Relaxed structures from a DFT study of an adlayer of NH2 on Ir(111)

They can include metastable forms and reference structures, such as a clean host or a free molecule. Learned potentials proposed many of the starting structures, and made any amorphous part.

A slab (H2Ir96N), relaxed in rev-vdW-DF2 with the first 64 atoms held:
99
Lattice="10.9144 0 0 -5.4572 9.4522 0 0 0 27.5" pbc="T T F"
Ir 1.364 0.788 6
Ir 4.093 0.788 6
Ir 6.822 0.788 6
Ir 9.55 0.788 6
Ir 0 3.151 6
Ir 2.729 3.151 6
Ir 5.457 3.151 6
Ir 8.186 3.151 6
Ir -1.364 5.514 6
Ir 1.364 5.514 6
Ir 4.093 5.514 6
Ir 6.822 5.514 6
Ir -2.729 7.877 6
Ir 0 7.877 6
Ir 2.729 7.877 6
Ir 5.457 7.877 6
Ir 0 0 8.228
Ir 2.729 0 8.228
Ir 5.457 0 8.228
Ir 8.186 0 8.228
Ir -1.364 2.363 8.228
Ir 1.364 2.363 8.228
Ir 4.093 2.363 8.228
Ir 6.822 2.363 8.228
Ir -2.729 4.726 8.228
Ir 0 4.726 8.228
Ir 2.729 4.726 8.228
Ir 5.457 4.726 8.228
Ir -4.093 7.089 8.228
Ir -1.364 7.089 8.228
Ir 1.364 7.089 8.228
Ir 4.093 7.089 8.228
Ir 0 1.575 10.456
Ir 2.729 1.575 10.456
Ir 5.457 1.575 10.456
Ir 8.186 1.575 10.456
Ir -1.364 3.938 10.456
Ir 1.364 3.938 10.456
Ir 4.093 3.938 10.456
Ir 6.822 3.938 10.456
Ir -2.729 6.301 10.456
Ir 0 6.301 10.456
Ir 2.729 6.301 10.456
Ir 5.457 6.301 10.456
Ir -4.093 8.665 10.456
Ir -1.364 8.665 10.456
Ir 1.364 8.665 10.456
Ir 4.093 8.665 10.456
Ir 1.364 0.788 12.684
Ir 4.093 0.788 12.684
Ir 6.822 0.788 12.684
Ir 9.55 0.788 12.684
Ir 0 3.151 12.684
Ir 2.729 3.151 12.684
Ir 5.457 3.151 12.684
Ir 8.186 3.151 12.684
Ir -1.364 5.514 12.684
Ir 1.364 5.514 12.684
Ir 4.093 5.514 12.684
Ir 6.822 5.514 12.684
Ir -2.729 7.877 12.684
Ir 0 7.877 12.684
Ir 2.729 7.877 12.684
Ir 5.457 7.877 12.684
Ir 1.368 2.348 14.897
Ir 9.554 2.348 14.894
Ir 4.093 2.36 14.89
Ir 6.831 2.357 14.893
Ir -2.722 4.724 14.898
Ir 0.005 4.721 14.884
Ir 2.731 4.724 14.9
Ir 5.463 4.726 14.896
Ir -4.083 7.086 14.9
Ir -1.354 7.096 14.913
Ir 1.368 7.097 14.909
Ir 4.094 7.085 14.901
Ir -2.705 9.439 14.932
Ir 0.004 9.45 14.901
Ir 2.713 9.433 14.93
Ir 5.461 9.441 14.911
Ir 0.015 6.218 17.046
Ir 0.01 1.565 17.083
Ir 2.735 1.58 17.081
Ir 5.463 1.646 17.052
Ir 8.202 1.575 17.078
Ir -1.353 3.917 17.079
Ir 1.378 3.916 17.078
Ir 4.1 3.942 17.078
Ir 6.843 3.941 17.081
Ir -2.723 6.284 17.083
Ir 2.748 6.282 17.087
Ir 5.47 6.297 17.085
Ir -4.074 8.648 17.085
Ir 4.101 8.652 17.086
Ir -1.341 8.668 17.187
Ir 1.369 8.67 17.184
N 0.017 8.633 18.783
H 5.471 0.017 19.375
H 0.018 7.79 19.366

A slab (H8Ir96N4), relaxed in rev-vdW-DF2 with the first 64 atoms held:
108
Lattice="10.9144 0 0 -5.4572 9.4522 0 0 0 27.5" pbc="T T F"
Ir 1.364 0.788 6
Ir 4.093 0.788 6
Ir 6.822 0.788 6
Ir 9.55 0.788 6
Ir 0 3.151 6
Ir 2.729 3.151 6
Ir 5.457 3.151 6
Ir 8.186 3.151 6
Ir -1.364 5.514 6
Ir 1.364 5.514 6
Ir 4.093 5.514 6
Ir 6.822 5.514 6
Ir -2.729 7.877 6
Ir 0 7.877 6
Ir 2.729 7.877 6
Ir 5.457 7.877 6
Ir 0 0 8.228
Ir 2.729 0 8.228
Ir 5.457 0 8.228
Ir 8.186 0 8.228
Ir -1.364 2.363 8.228
Ir 1.364 2.363 8.228
Ir 4.093 2.363 8.228
Ir 6.822 2.363 8.228
Ir -2.729 4.726 8.228
Ir 0 4.726 8.228
Ir 2.729 4.726 8.228
Ir 5.457 4.726 8.228
Ir -4.093 7.089 8.228
Ir -1.364 7.089 8.228
Ir 1.364 7.089 8.228
Ir 4.093 7.089 8.228
Ir 0 1.575 10.456
Ir 2.729 1.575 10.456
Ir 5.457 1.575 10.456
Ir 8.186 1.575 10.456
Ir -1.364 3.938 10.456
Ir 1.364 3.938 10.456
Ir 4.093 3.938 10.456
Ir 6.822 3.938 10.456
Ir -2.729 6.301 10.456
Ir 0 6.301 10.456
Ir 2.729 6.301 10.456
Ir 5.457 6.301 10.456
Ir -4.093 8.665 10.456
Ir -1.364 8.665 10.456
Ir 1.364 8.665 10.456
Ir 4.093 8.665 10.456
Ir 1.364 0.788 12.684
Ir 4.093 0.788 12.684
Ir 6.822 0.788 12.684
Ir 9.55 0.788 12.684
Ir 0 3.151 12.684
Ir 2.729 3.151 12.684
Ir 5.457 3.151 12.684
Ir 8.186 3.151 12.684
Ir -1.364 5.514 12.684
Ir 1.364 5.514 12.684
Ir 4.093 5.514 12.684
Ir 6.822 5.514 12.684
Ir -2.729 7.877 12.684
Ir 0 7.877 12.684
Ir 2.729 7.877 12.684
Ir 5.457 7.877 12.684
Ir -0.003 0.008 14.896
Ir 2.708 0.012 14.94
Ir -1.372 2.374 14.896
Ir 1.369 2.362 14.893
Ir 4.099 2.35 14.894
Ir 6.83 2.357 14.897
Ir -2.732 4.734 14.896
Ir -0.021 4.738 14.94
Ir 2.736 4.706 14.899
Ir 5.464 4.689 14.939
Ir -4.1 7.101 14.896
Ir -1.359 7.088 14.893
Ir 1.371 7.076 14.894
Ir 4.102 7.083 14.896
Ir 0.008 9.432 14.899
Ir 2.736 9.415 14.939
Ir 8.194 1.507 17.043
Ir 1.318 3.963 17.047
Ir 5.465 6.233 17.043
Ir -1.41 8.689 17.047
Ir 5.524 1.524 17.056
Ir -0.008 1.636 17.058
Ir 2.796 6.25 17.056
Ir -2.737 6.362 17.058
Ir 2.752 1.587 17.166
Ir 4.119 3.891 17.174
Ir 6.859 3.93 17.171
Ir -1.375 3.968 17.172
Ir 0.023 6.313 17.166
Ir 1.391 8.617 17.173
Ir -4.104 8.694 17.171
Ir 4.13 8.656 17.171
N 3.406 2.756 18.79
N 8.202 3.907 18.79
N 0.677 7.482 18.79
N 5.473 8.633 18.79
H 0.003 0.019 19.378
H 4.13 2.328 19.375
H 8.216 3.057 19.36
H 2.677 3.186 19.366
H -2.724 4.744 19.379
H 1.4 7.053 19.375
H 5.486 7.784 19.361
H -0.052 7.911 19.366

A slab (H8Ir96N4), relaxed in rev-vdW-DF2 with the first 64 atoms held:
108
Lattice="10.9144 0 0 -5.4572 9.4522 0 0 0 27.5" pbc="T T F"
Ir 1.364 0.788 6
Ir 4.093 0.788 6
Ir 6.822 0.788 6
Ir 9.55 0.788 6
Ir 0 3.151 6
Ir 2.729 3.151 6
Ir 5.457 3.151 6
Ir 8.186 3.151 6
Ir -1.364 5.514 6
Ir 1.364 5.514 6
Ir 4.093 5.514 6
Ir 6.822 5.514 6
Ir -2.729 7.877 6
Ir 0 7.877 6
Ir 2.729 7.877 6
Ir 5.457 7.877 6
Ir 0 0 8.228
Ir 2.729 0 8.228
Ir 5.457 0 8.228
Ir 8.186 0 8.228
Ir -1.364 2.363 8.228
Ir 1.364 2.363 8.228
Ir 4.093 2.363 8.228
Ir 6.822 2.363 8.228
Ir -2.729 4.726 8.228
Ir 0 4.726 8.228
Ir 2.729 4.726 8.228
Ir 5.457 4.726 8.228
Ir -4.093 7.089 8.228
Ir -1.364 7.089 8.228
Ir 1.364 7.089 8.228
Ir 4.093 7.089 8.228
Ir 0 1.575 10.456
Ir 2.729 1.575 10.456
Ir 5.457 1.575 10.456
Ir 8.186 1.575 10.456
Ir -1.364 3.938 10.456
Ir 1.364 3.938 10.456
Ir 4.093 3.938 10.456
Ir 6.822 3.938 10.456
Ir -2.729 6.301 10.456
Ir 0 6.301 10.456
Ir 2.729 6.301 10.456
Ir 5.457 6.301 10.456
Ir -4.093 8.665 10.456
Ir -1.364 8.665 10.456
Ir 1.364 8.665 10.456
Ir 4.093 8.665 10.456
Ir 1.364 0.788 12.684
Ir 4.093 0.788 12.684
Ir 6.822 0.788 12.684
Ir 9.55 0.788 12.684
Ir 0 3.151 12.684
Ir 2.729 3.151 12.684
Ir 5.457 3.151 12.684
Ir 8.186 3.151 12.684
Ir -1.364 5.514 12.684
Ir 1.364 5.514 12.684
Ir 4.093 5.514 12.684
Ir 6.822 5.514 12.684
Ir -2.729 7.877 12.684
Ir 0 7.877 12.684
Ir 2.729 7.877 12.684
Ir 5.457 7.877 12.684
Ir 1.353 2.345 14.932
Ir 6.847 2.34 14.903
Ir 9.558 2.348 14.89
Ir 4.093 2.362 14.9
Ir -2.728 4.724 14.899
Ir 0.025 4.703 14.903
Ir 2.736 4.711 14.889
Ir 5.446 4.708 14.932
Ir -1.375 7.071 14.932
Ir 1.365 7.088 14.9
Ir 4.118 7.066 14.904
Ir 6.829 7.074 14.89
Ir -2.704 9.429 14.903
Ir 0.007 9.437 14.889
Ir 2.717 9.434 14.932
Ir -5.457 9.451 14.9
Ir 2.743 1.509 17.043
Ir 6.836 3.872 17.043
Ir 0.014 6.235 17.044
Ir 4.108 8.598 17.043
Ir 5.471 1.612 17.053
Ir -1.351 3.975 17.053
Ir 2.742 6.338 17.053
Ir -4.08 8.701 17.053
Ir -0.013 1.573 17.171
Ir 8.21 1.576 17.171
Ir 1.389 3.94 17.17
Ir 4.08 3.936 17.171
Ir -2.741 6.299 17.171
Ir 5.482 6.303 17.171
Ir -1.339 8.665 17.171
Ir 1.352 8.663 17.171
N 9.555 1.538 18.785
N 2.735 3.9 18.785
N 6.827 6.263 18.785
N 0.004 8.626 18.786
H 5.458 0.013 19.373
H 9.549 0.69 19.36
H -1.361 2.377 19.372
H 2.727 3.051 19.359
H 2.731 4.738 19.373
H 6.819 5.415 19.358
H -4.09 7.101 19.373
H -0.003 7.778 19.36

A slab (H8Ir96N4), relaxed in rev-vdW-DF2 with the first 64 atoms held:
108
Lattice="10.9144 0 0 -5.4572 9.4522 0 0 0 27.5" pbc="T T F"
Ir 1.364 0.788 6
Ir 4.093 0.788 6
Ir 6.822 0.788 6
Ir 9.55 0.788 6
Ir 0 3.151 6
Ir 2.729 3.151 6
Ir 5.457 3.151 6
Ir 8.186 3.151 6
Ir -1.364 5.514 6
Ir 1.364 5.514 6
Ir 4.093 5.514 6
Ir 6.822 5.514 6
Ir -2.729 7.877 6
Ir 0 7.877 6
Ir 2.729 7.877 6
Ir 5.457 7.877 6
Ir 0 0 8.228
Ir 2.729 0 8.228
Ir 5.457 0 8.228
Ir 8.186 0 8.228
Ir -1.364 2.363 8.228
Ir 1.364 2.363 8.228
Ir 4.093 2.363 8.228
Ir 6.822 2.363 8.228
Ir -2.729 4.726 8.228
Ir 0 4.726 8.228
Ir 2.729 4.726 8.228
Ir 5.457 4.726 8.228
Ir -4.093 7.089 8.228
Ir -1.364 7.089 8.228
Ir 1.364 7.089 8.228
Ir 4.093 7.089 8.228
Ir 0 1.575 10.456
Ir 2.729 1.575 10.456
Ir 5.457 1.575 10.456
Ir 8.186 1.575 10.456
Ir -1.364 3.938 10.456
Ir 1.364 3.938 10.456
Ir 4.093 3.938 10.456
Ir 6.822 3.938 10.456
Ir -2.729 6.301 10.456
Ir 0 6.301 10.456
Ir 2.729 6.301 10.456
Ir 5.457 6.301 10.456
Ir -4.093 8.665 10.456
Ir -1.364 8.665 10.456
Ir 1.364 8.665 10.456
Ir 4.093 8.665 10.456
Ir 1.364 0.788 12.684
Ir 4.093 0.788 12.684
Ir 6.822 0.788 12.684
Ir 9.55 0.788 12.684
Ir 0 3.151 12.684
Ir 2.729 3.151 12.684
Ir 5.457 3.151 12.684
Ir 8.186 3.151 12.684
Ir -1.364 5.514 12.684
Ir 1.364 5.514 12.684
Ir 4.093 5.514 12.684
Ir 6.822 5.514 12.684
Ir -2.729 7.877 12.684
Ir 0 7.877 12.684
Ir 2.729 7.877 12.684
Ir 5.457 7.877 12.684
Ir 2.757 0.013 14.932
Ir 5.467 0 14.885
Ir 1.376 2.345 14.902
Ir -1.361 2.357 14.899
Ir 4.109 2.365 14.887
Ir 6.842 2.375 14.896
Ir -0.021 4.704 14.885
Ir 2.746 4.707 14.904
Ir 8.18 4.733 14.897
Ir -1.362 7.1 14.892
Ir 1.363 7.088 14.885
Ir 4.09 7.07 14.9
Ir 6.809 7.084 14.9
Ir 2.734 9.416 14.934
Ir 5.456 9.439 14.92
Ir 5.468 4.727 14.995
Ir 8.217 1.503 17.042
Ir 5.525 1.596 17.027
Ir 1.297 3.944 17.038
Ir -0.007 6.24 17.026
Ir 0.006 1.564 17.094
Ir 2.668 6.259 17.06
Ir -2.723 6.366 17.056
Ir -4.018 8.702 17.05
Ir 2.752 1.59 17.177
Ir -1.368 3.935 17.181
Ir 4.097 3.911 17.16
Ir 6.862 3.954 17.178
Ir 5.439 6.313 17.176
Ir 1.357 8.648 17.171
Ir 4.096 8.631 17.175
Ir -1.325 8.673 17.181
N 3.382 2.78 18.793
N 8.213 3.904 18.795
N 4.805 7.504 18.796
N 0.02 8.608 18.794
H 4.11 2.382 19.392
H 8.234 3.055 19.367
H 2.638 3.197 19.358
H -2.694 4.741 19.384
H 4.078 7.091 19.387
H 0.015 7.752 19.355
H 5.533 7.941 19.367
H 0.046 9.435 19.396

A slab (H8Ir96N4), relaxed in rev-vdW-DF2 with the first 64 atoms held:
108
Lattice="10.9144 0 0 -5.4572 9.4522 0 0 0 27.5" pbc="T T F"
Ir 1.364 0.788 6
Ir 4.093 0.788 6
Ir 6.822 0.788 6
Ir 9.55 0.788 6
Ir 0 3.151 6
Ir 2.729 3.151 6
Ir 5.457 3.151 6
Ir 8.186 3.151 6
Ir -1.364 5.514 6
Ir 1.364 5.514 6
Ir 4.093 5.514 6
Ir 6.822 5.514 6
Ir -2.729 7.877 6
Ir 0 7.877 6
Ir 2.729 7.877 6
Ir 5.457 7.877 6
Ir 0 0 8.228
Ir 2.729 0 8.228
Ir 5.457 0 8.228
Ir 8.186 0 8.228
Ir -1.364 2.363 8.228
Ir 1.364 2.363 8.228
Ir 4.093 2.363 8.228
Ir 6.822 2.363 8.228
Ir -2.729 4.726 8.228
Ir 0 4.726 8.228
Ir 2.729 4.726 8.228
Ir 5.457 4.726 8.228
Ir -4.093 7.089 8.228
Ir -1.364 7.089 8.228
Ir 1.364 7.089 8.228
Ir 4.093 7.089 8.228
Ir 0 1.575 10.456
Ir 2.729 1.575 10.456
Ir 5.457 1.575 10.456
Ir 8.186 1.575 10.456
Ir -1.364 3.938 10.456
Ir 1.364 3.938 10.456
Ir 4.093 3.938 10.456
Ir 6.822 3.938 10.456
Ir -2.729 6.301 10.456
Ir 0 6.301 10.456
Ir 2.729 6.301 10.456
Ir 5.457 6.301 10.456
Ir -4.093 8.665 10.456
Ir -1.364 8.665 10.456
Ir 1.364 8.665 10.456
Ir 4.093 8.665 10.456
Ir 1.364 0.788 12.684
Ir 4.093 0.788 12.684
Ir 6.822 0.788 12.684
Ir 9.55 0.788 12.684
Ir 0 3.151 12.684
Ir 2.729 3.151 12.684
Ir 5.457 3.151 12.684
Ir 8.186 3.151 12.684
Ir -1.364 5.514 12.684
Ir 1.364 5.514 12.684
Ir 4.093 5.514 12.684
Ir 6.822 5.514 12.684
Ir -2.729 7.877 12.684
Ir 0 7.877 12.684
Ir 2.729 7.877 12.684
Ir 5.457 7.877 12.684
Ir 10.9 -0.001 14.872
Ir 6.826 2.348 14.886
Ir -1.363 2.363 14.899
Ir 1.363 2.388 14.893
Ir 4.094 2.372 14.9
Ir -2.716 4.721 14.929
Ir 2.723 4.726 14.887
Ir 5.444 4.718 14.912
Ir -1.371 7.048 14.943
Ir 1.362 7.078 14.9
Ir 4.115 7.082 14.901
Ir 6.825 7.075 14.889
Ir -2.72 9.443 14.855
Ir 0.012 9.434 14.9
Ir 8.167 0.002 14.965
Ir -0.005 4.722 15.008
Ir 0.059 1.537 17.042
Ir 2.745 1.517 17.032
Ir 6.763 3.885 17.014
Ir 2.799 6.323 17.027
Ir -4.096 8.715 17.038
Ir -1.417 8.689 17.032
Ir 5.453 1.556 17.09
Ir 4.12 8.665 17.077
Ir 8.209 1.564 17.178
Ir -1.355 3.895 17.177
Ir 1.403 3.933 17.183
Ir 4.091 3.925 17.178
Ir -2.754 6.321 17.18
Ir 0.017 6.314 17.173
Ir 5.477 6.321 17.172
Ir 1.363 8.653 17.169
N 8.865 2.736 18.802
N 2.76 3.89 18.797
N 6.811 6.285 18.792
N 0.654 7.51 18.793
H -1.315 2.305 19.371
H 2.774 3.037 19.363
H 8.13 3.12 19.4
H 2.782 4.72 19.395
H 6.779 5.443 19.373
H -4.113 7.127 19.376
H 1.393 7.122 19.385
H -0.078 7.936 19.368

A slab (H12Ir96N6), relaxed in rev-vdW-DF2 with the first 64 atoms held:
114
Lattice="10.9144 0 0 -5.4572 9.4522 0 0 0 27.5" pbc="T T F"
Ir 1.364 0.788 6
Ir 4.093 0.788 6
Ir 6.822 0.788 6
Ir 9.55 0.788 6
Ir 0 3.151 6
Ir 2.729 3.151 6
Ir 5.457 3.151 6
Ir 8.186 3.151 6
Ir -1.364 5.514 6
Ir 1.364 5.514 6
Ir 4.093 5.514 6
Ir 6.822 5.514 6
Ir -2.729 7.877 6
Ir 0 7.877 6
Ir 2.729 7.877 6
Ir 5.457 7.877 6
Ir 0 0 8.228
Ir 2.729 0 8.228
Ir 5.457 0 8.228
Ir 8.186 0 8.228
Ir -1.364 2.363 8.228
Ir 1.364 2.363 8.228
Ir 4.093 2.363 8.228
Ir 6.822 2.363 8.228
Ir -2.729 4.726 8.228
Ir 0 4.726 8.228
Ir 2.729 4.726 8.228
Ir 5.457 4.726 8.228
Ir -4.093 7.089 8.228
Ir -1.364 7.089 8.228
Ir 1.364 7.089 8.228
Ir 4.093 7.089 8.228
Ir 0 1.575 10.456
Ir 2.729 1.575 10.456
Ir 5.457 1.575 10.456
Ir 8.186 1.575 10.456
Ir -1.364 3.938 10.456
Ir 1.364 3.938 10.456
Ir 4.093 3.938 10.456
Ir 6.822 3.938 10.456
Ir -2.729 6.301 10.456
Ir 0 6.301 10.456
Ir 2.729 6.301 10.456
Ir 5.457 6.301 10.456
Ir -4.093 8.665 10.456
Ir -1.364 8.665 10.456
Ir 1.364 8.665 10.456
Ir 4.093 8.665 10.456
Ir 1.364 0.788 12.684
Ir 4.093 0.788 12.684
Ir 6.822 0.788 12.684
Ir 9.55 0.788 12.684
Ir 0 3.151 12.684
Ir 2.729 3.151 12.684
Ir 5.457 3.151 12.684
Ir 8.186 3.151 12.684
Ir -1.364 5.514 12.684
Ir 1.364 5.514 12.684
Ir 4.093 5.514 12.684
Ir 6.822 5.514 12.684
Ir -2.729 7.877 12.684
Ir 0 7.877 12.684
Ir 2.729 7.877 12.684
Ir 5.457 7.877 12.684
Ir 0.005 4.724 14.849
Ir 0.011 0.002 14.915
Ir 2.757 0.011 14.943
Ir 5.469 0.004 14.886
Ir 9.559 2.342 14.869
Ir 4.107 2.366 14.89
Ir 6.858 2.375 14.936
Ir 2.733 4.697 14.891
Ir 8.176 4.737 14.867
Ir -4.085 7.085 14.909
Ir 1.346 7.101 14.893
Ir 4.09 7.083 14.852
Ir 1.369 2.352 14.965
Ir 5.456 4.724 14.966
Ir -1.368 7.087 14.973
Ir 2.731 9.438 14.963
Ir 5.526 1.603 17.032
Ir -1.371 3.926 16.979
Ir 2.724 6.292 17.003
Ir 1.301 3.959 17.099
Ir 0.001 6.222 17.107
Ir 5.391 6.322 17.099
Ir 4.098 8.584 17.1
Ir -4.014 8.698 17.056
Ir -0.015 1.562 17.171
Ir 2.766 1.582 17.172
Ir 8.217 1.572 17.172
Ir 4.086 3.922 17.173
Ir 6.847 3.945 17.169
Ir -2.743 6.277 17.166
Ir -1.332 8.672 17.181
Ir 1.351 8.653 17.167
N 9.556 1.527 18.803
N 3.408 2.763 18.799
N 0.713 5.121 18.79
N 7.473 5.132 18.802
N 4.833 7.504 18.781
N 0.014 8.641 18.801
H 1.467 5.553 19.337
H 5.587 7.935 19.331
H 5.498 0.032 19.38
H 9.536 0.682 19.38
H -1.366 2.365 19.39
H 4.151 2.367 19.381
H 2.66 3.151 19.379
H -2.717 4.713 19.39
H 0 4.712 19.402
H 6.728 5.533 19.378
H 4.115 7.096 19.387
H -0.017 7.801 19.384

A slab (H12Ir96N6), relaxed in rev-vdW-DF2 with the first 64 atoms held:
114
Lattice="10.9144 0 0 -5.4572 9.4522 0 0 0 27.5" pbc="T T F"
Ir 1.364 0.788 6
Ir 4.093 0.788 6
Ir 6.822 0.788 6
Ir 9.55 0.788 6
Ir 0 3.151 6
Ir 2.729 3.151 6
Ir 5.457 3.151 6
Ir 8.186 3.151 6
Ir -1.364 5.514 6
Ir 1.364 5.514 6
Ir 4.093 5.514 6
Ir 6.822 5.514 6
Ir -2.729 7.877 6
Ir 0 7.877 6
Ir 2.729 7.877 6
Ir 5.457 7.877 6
Ir 0 0 8.228
Ir 2.729 0 8.228
Ir 5.457 0 8.228
Ir 8.186 0 8.228
Ir -1.364 2.363 8.228
Ir 1.364 2.363 8.228
Ir 4.093 2.363 8.228
Ir 6.822 2.363 8.228
Ir -2.729 4.726 8.228
Ir 0 4.726 8.228
Ir 2.729 4.726 8.228
Ir 5.457 4.726 8.228
Ir -4.093 7.089 8.228
Ir -1.364 7.089 8.228
Ir 1.364 7.089 8.228
Ir 4.093 7.089 8.228
Ir 0 1.575 10.456
Ir 2.729 1.575 10.456
Ir 5.457 1.575 10.456
Ir 8.186 1.575 10.456
Ir -1.364 3.938 10.456
Ir 1.364 3.938 10.456
Ir 4.093 3.938 10.456
Ir 6.822 3.938 10.456
Ir -2.729 6.301 10.456
Ir 0 6.301 10.456
Ir 2.729 6.301 10.456
Ir 5.457 6.301 10.456
Ir -4.093 8.665 10.456
Ir -1.364 8.665 10.456
Ir 1.364 8.665 10.456
Ir 4.093 8.665 10.456
Ir 1.364 0.788 12.684
Ir 4.093 0.788 12.684
Ir 6.822 0.788 12.684
Ir 9.55 0.788 12.684
Ir 0 3.151 12.684
Ir 2.729 3.151 12.684
Ir 5.457 3.151 12.684
Ir 8.186 3.151 12.684
Ir -1.364 5.514 12.684
Ir 1.364 5.514 12.684
Ir 4.093 5.514 12.684
Ir 6.822 5.514 12.684
Ir -2.729 7.877 12.684
Ir 0 7.877 12.684
Ir 2.729 7.877 12.684
Ir 5.457 7.877 12.684
Ir 5.46 0.008 14.908
Ir 1.37 2.343 14.876
Ir 4.083 2.337 14.902
Ir -1.329 2.369 14.943
Ir 6.843 2.362 14.888
Ir -0.004 4.725 14.868
Ir 2.736 4.737 14.862
Ir 5.469 4.715 14.899
Ir -1.361 7.077 14.924
Ir 4.079 7.094 14.88
Ir 6.803 7.061 14.898
Ir -5.427 9.44 14.932
Ir -2.707 9.432 14.949
Ir 2.712 9.439 14.901
Ir 8.179 4.72 14.971
Ir 1.361 7.079 14.967
Ir 1.416 3.944 17.005
Ir 4.044 3.909 16.993
Ir 4.071 8.707 17.05
Ir 5.489 1.629 17.104
Ir 8.266 1.552 17.051
Ir 0.011 6.206 17.104
Ir -2.813 6.309 17.114
Ir 5.377 6.279 17.118
Ir -4.098 8.579 17.111
Ir -1.274 8.698 17.119
Ir 0.043 1.573 17.181
Ir 2.723 1.581 17.178
Ir -1.335 3.929 17.173
Ir 6.83 3.905 17.173
Ir 2.742 6.305 17.182
Ir 1.377 8.689 17.177
N 1.386 1.548 18.804
N 6.138 2.727 18.789
N -0.678 5.122 18.8
N 4.097 6.292 18.8
N -3.387 7.481 18.799
N 0.014 8.632 18.8
H 5.472 0.015 19.391
H 1.374 0.707 19.387
H 6.887 2.316 19.356
H 1.394 2.392 19.383
H 5.399 3.118 19.379
H 0.054 4.706 19.382
H -1.427 5.515 19.378
H 4.079 5.455 19.388
H 4.073 7.145 19.368
H 6.807 7.059 19.391
H 0.058 7.777 19.363
H -2.649 7.918 19.359

A slab (H12Ir96N6), relaxed in rev-vdW-DF2 with the first 64 atoms held:
114
Lattice="10.9144 0 0 -5.4572 9.4522 0 0 0 27.5" pbc="T T F"
Ir 1.364 0.788 6
Ir 4.093 0.788 6
Ir 6.822 0.788 6
Ir 9.55 0.788 6
Ir 0 3.151 6
Ir 2.729 3.151 6
Ir 5.457 3.151 6
Ir 8.186 3.151 6
Ir -1.364 5.514 6
Ir 1.364 5.514 6
Ir 4.093 5.514 6
Ir 6.822 5.514 6
Ir -2.729 7.877 6
Ir 0 7.877 6
Ir 2.729 7.877 6
Ir 5.457 7.877 6
Ir 0 0 8.228
Ir 2.729 0 8.228
Ir 5.457 0 8.228
Ir 8.186 0 8.228
Ir -1.364 2.363 8.228
Ir 1.364 2.363 8.228
Ir 4.093 2.363 8.228
Ir 6.822 2.363 8.228
Ir -2.729 4.726 8.228
Ir 0 4.726 8.228
Ir 2.729 4.726 8.228
Ir 5.457 4.726 8.228
Ir -4.093 7.089 8.228
Ir -1.364 7.089 8.228
Ir 1.364 7.089 8.228
Ir 4.093 7.089 8.228
Ir 0 1.575 10.456
Ir 2.729 1.575 10.456
Ir 5.457 1.575 10.456
Ir 8.186 1.575 10.456
Ir -1.364 3.938 10.456
Ir 1.364 3.938 10.456
Ir 4.093 3.938 10.456
Ir 6.822 3.938 10.456
Ir -2.729 6.301 10.456
Ir 0 6.301 10.456
Ir 2.729 6.301 10.456
Ir 5.457 6.301 10.456
Ir -4.093 8.665 10.456
Ir -1.364 8.665 10.456
Ir 1.364 8.665 10.456
Ir 4.093 8.665 10.456
Ir 1.364 0.788 12.684
Ir 4.093 0.788 12.684
Ir 6.822 0.788 12.684
Ir 9.55 0.788 12.684
Ir 0 3.151 12.684
Ir 2.729 3.151 12.684
Ir 5.457 3.151 12.684
Ir 8.186 3.151 12.684
Ir -1.364 5.514 12.684
Ir 1.364 5.514 12.684
Ir 4.093 5.514 12.684
Ir 6.822 5.514 12.684
Ir -2.729 7.877 12.684
Ir 0 7.877 12.684
Ir 2.729 7.877 12.684
Ir 5.457 7.877 12.684
Ir 0.005 4.724 14.839
Ir 2.744 0.01 14.937
Ir 1.357 2.332 14.919
Ir 9.556 2.337 14.873
Ir 4.111 2.36 14.882
Ir 6.859 2.368 14.935
Ir 2.741 4.707 14.881
Ir 8.178 4.724 14.866
Ir -1.389 7.099 14.943
Ir 1.344 7.105 14.883
Ir 4.083 7.078 14.87
Ir 6.825 7.08 14.919
Ir -0.013 9.446 14.916
Ir 5.454 4.724 14.965
Ir -5.445 9.436 14.956
Ir 2.733 9.435 14.966
Ir 5.524 1.615 17.04
Ir -1.312 3.948 17.001
Ir 1.319 3.962 17.023
Ir 0.005 6.234 17.044
Ir 2.659 6.259 17.048
Ir 2.751 1.648 17.116
Ir -2.717 6.212 17.105
Ir 5.374 6.314 17.109
Ir 1.336 8.644 17.132
Ir 4.084 8.574 17.108
Ir -4.006 8.695 17.105
Ir -0.013 1.591 17.173
Ir 8.22 1.583 17.171
Ir 4.088 3.929 17.168
Ir 6.853 3.934 17.173
Ir -1.34 8.69 17.411
N 9.561 1.55 18.8
N 3.379 2.777 18.792
N 7.501 5.125 18.798
N 4.765 7.463 18.796
N -2.887 8.645 18.867
N 0.189 8.627 18.86
H 9.547 0.706 19.38
H -1.34 2.391 19.383
H 4.125 2.386 19.376
H 2.646 3.209 19.363
H -2.685 4.706 19.382
H 6.746 5.514 19.371
H 4.028 7.04 19.367
H -2.875 7.791 19.433
H 0.2 7.768 19.419
H 5.488 7.896 19.379
H 2.539 0.032 19.453
H 5.717 0.009 19.452
